Relaxed structures: Sn(100) on YF3(010) (β-YF3 structure)

The metal film is strained to fit the substrate, and the learned potential PET-MAD placed it. DFT then relaxed the substrate's upper half and the film's two nearest planes, with the rest of the film rigid.

The strained film alone (48 Sn atoms), relaxed in r2SCAN+rVV10:
48
Lattice="0 6.3644 0 -17.3874 0 0 0 0 35.6468" pbc="T T F"
Sn -10.182 3.711 20.976
Sn -4.517 0.443 21.141
Sn -10.181 0.531 21.22
Sn -1.615 2.694 21.329
Sn -4.516 3.606 21.278
Sn -1.628 5.851 21.251
Sn -13.056 2.774 21.368
Sn -7.356 5.913 21.446
Sn -13.074 5.979 21.419
Sn -7.377 2.741 21.451
Sn -16.026 2.952 21.561
Sn -16.055 6.137 21.562
Sn -10.204 4.08 23.999
Sn -4.48 0.914 24.109
Sn -10.198 0.912 24.18
Sn -16.05 1.333 24.236
Sn -13.074 1.867 24.208
Sn -1.617 1.943 24.223
Sn -4.484 4.105 24.21
Sn -16.043 4.515 24.232
Sn -1.621 5.123 24.151
Sn -7.343 1.882 24.301
Sn -13.071 5.052 24.256
Sn -7.348 5.065 24.289
Sn -16.037 0.287 27.166
Sn -10.241 0.287 27.166
Sn -4.445 0.287 27.166
Sn -13.139 2.673 27.166
Sn -7.343 2.673 27.166
Sn -1.547 2.673 27.166
Sn -16.037 3.469 27.166
Sn -10.241 3.469 27.166
Sn -4.445 3.469 27.166
Sn -13.139 5.855 27.166
Sn -7.343 5.855 27.166
Sn -1.547 5.855 27.166
Sn -16.037 1.082 30.1
Sn -10.241 1.082 30.1
Sn -4.445 1.082 30.1
Sn -13.139 1.878 30.1
Sn -7.343 1.878 30.1
Sn -1.547 1.878 30.1
Sn -16.037 4.264 30.1
Sn -10.241 4.264 30.1
Sn -4.445 4.264 30.1
Sn -13.139 5.06 30.1
Sn -7.343 5.06 30.1
Sn -1.547 5.06 30.1

The substrate's slab alone (96 F and 32 Y atoms), relaxed in r2SCAN+rVV10:
128
Lattice="0 6.3644 0 -17.3874 0 0 0 0 35.6468" pbc="T T F"
F -13.648 1.011 5.5
F -9.301 1.011 5.5
F -4.954 1.011 5.5
F -0.607 1.011 5.5
F -14.611 4.194 5.5
F -10.264 4.194 5.5
F -5.917 4.194 5.5
F -1.57 4.194 5.5
F -15.669 0.136 6.714
F -11.323 0.136 6.714
F -6.976 0.136 6.714
F -2.629 0.136 6.714
F -16.935 3.318 6.714
F -12.589 3.318 6.714
F -8.242 3.318 6.714
F -3.895 3.318 6.714
Y -14.867 2.38 6.757
Y -10.521 2.38 6.757
Y -6.174 2.38 6.757
Y -1.827 2.38 6.757
Y -13.39 5.563 6.757
Y -9.044 5.563 6.757
Y -4.697 5.563 6.757
Y -0.35 5.563 6.757
F -13.6 1.054 8.074
F -9.253 1.054 8.074
F -4.906 1.054 8.074
F -0.559 1.054 8.074
F -14.658 4.236 8.074
F -10.311 4.236 8.074
F -5.964 4.236 8.074
F -1.617 4.236 8.074
F -15.743 2.139 8.891
F -11.397 2.139 8.891
F -7.05 2.139 8.891
F -2.703 2.139 8.891
F -16.86 5.321 8.892
F -12.514 5.321 8.892
F -8.167 5.321 8.892
F -3.82 5.321 8.892
Y -17.106 0.831 10.19
Y -12.759 0.831 10.19
Y -8.412 0.831 10.19
Y -4.065 0.831 10.19
F -13.418 3.042 10.198
F -9.072 3.042 10.198
F -4.725 3.042 10.198
F -0.378 3.042 10.198
Y -15.497 4.013 10.191
Y -11.15 4.013 10.191
Y -6.803 4.013 10.191
Y -2.457 4.013 10.191
F -14.838 6.225 10.197
F -10.491 6.225 10.197
F -6.144 6.225 10.197
F -1.797 6.225 10.197
F -15.728 2.126 11.468
F -11.381 2.126 11.468
F -7.034 2.126 11.468
F -2.687 2.126 11.468
F -16.874 5.308 11.468
F -12.527 5.308 11.468
F -8.18 5.308 11.468
F -3.833 5.308 11.468
F -13.554 1.056 12.332
F -9.207 1.056 12.332
F -4.861 1.056 12.332
F -0.514 1.056 12.332
F -14.7 4.239 12.332
F -10.353 4.239 12.332
F -6.007 4.239 12.332
F -1.66 4.239 12.332
F -15.592 0.137 13.6
F -11.245 0.137 13.6
F -6.898 0.137 13.6
F -2.551 0.137 13.6
Y -14.933 2.349 13.607
Y -10.586 2.349 13.607
Y -6.239 2.349 13.607
Y -1.892 2.349 13.607
F -17.011 3.32 13.6
F -12.664 3.32 13.6
F -8.317 3.32 13.6
F -3.971 3.32 13.6
Y -13.324 5.531 13.607
Y -8.977 5.531 13.607
Y -4.63 5.531 13.607
Y -0.283 5.531 13.607
F -13.57 1.04 14.906
F -9.223 1.04 14.906
F -4.876 1.04 14.906
F -0.53 1.04 14.906
F -14.687 4.222 14.906
F -10.34 4.222 14.906
F -5.994 4.222 14.906
F -1.647 4.222 14.906
F -15.773 2.123 15.72
F -11.426 2.123 15.72
F -7.08 2.123 15.72
F -2.733 2.123 15.72
F -16.831 5.306 15.72
F -12.485 5.306 15.72
F -8.138 5.306 15.72
F -3.791 5.306 15.72
Y -17.04 0.795 17.037
Y -12.694 0.795 17.037
Y -8.347 0.795 17.037
Y -4 0.795 17.037
Y -15.565 3.978 17.036
Y -11.218 3.978 17.036
Y -6.871 3.978 17.036
Y -2.524 3.978 17.036
F -13.496 3.04 17.08
F -9.149 3.04 17.08
F -4.803 3.04 17.08
F -0.456 3.04 17.08
F -14.762 6.222 17.08
F -10.415 6.222 17.08
F -6.068 6.222 17.08
F -1.721 6.222 17.08
F -15.821 2.165 18.293
F -11.474 2.165 18.293
F -7.128 2.165 18.293
F -2.781 2.165 18.293
F -16.784 5.347 18.293
F -12.437 5.347 18.293
F -8.09 5.347 18.293
F -3.743 5.347 18.293

The strained film alone (48 Sn atoms), relaxed in r2SCAN+rVV10:
48
Lattice="0 6.3644 0 -17.3874 0 0 0 0 35.6468" pbc="T T F"
Sn -16.046 0.28 20.551
Sn -10.25 0.28 20.551
Sn -4.454 0.28 20.551
Sn -13.148 2.75 20.558
Sn -7.352 2.75 20.558
Sn -1.556 2.75 20.558
Sn -16.046 3.462 20.551
Sn -10.25 3.462 20.551
Sn -4.454 3.462 20.551
Sn -13.148 5.932 20.558
Sn -7.352 5.932 20.558
Sn -1.556 5.932 20.558
Sn -16.036 1.059 23.423
Sn -10.24 1.059 23.423
Sn -4.444 1.059 23.423
Sn -13.138 1.958 23.427
Sn -7.342 1.958 23.427
Sn -1.546 1.958 23.427
Sn -16.036 4.241 23.423
Sn -10.24 4.241 23.423
Sn -4.444 4.241 23.423
Sn -13.138 5.141 23.427
Sn -7.342 5.141 23.427
Sn -1.546 5.141 23.427
Sn -16.043 0.316 26.385
Sn -10.247 0.316 26.385
Sn -4.451 0.316 26.385
Sn -13.145 2.703 26.385
Sn -7.349 2.703 26.385
Sn -1.554 2.703 26.385
Sn -16.043 3.499 26.385
Sn -10.247 3.499 26.385
Sn -4.451 3.499 26.385
Sn -13.145 5.885 26.385
Sn -7.349 5.885 26.385
Sn -1.554 5.885 26.385
Sn -16.043 1.112 29.319
Sn -10.247 1.112 29.319
Sn -4.452 1.112 29.319
Sn -13.145 1.907 29.319
Sn -7.349 1.907 29.319
Sn -1.554 1.907 29.319
Sn -16.043 4.294 29.319
Sn -10.247 4.294 29.319
Sn -4.452 4.294 29.319
Sn -13.145 5.09 29.319
Sn -7.349 5.09 29.319
Sn -1.554 5.09 29.319
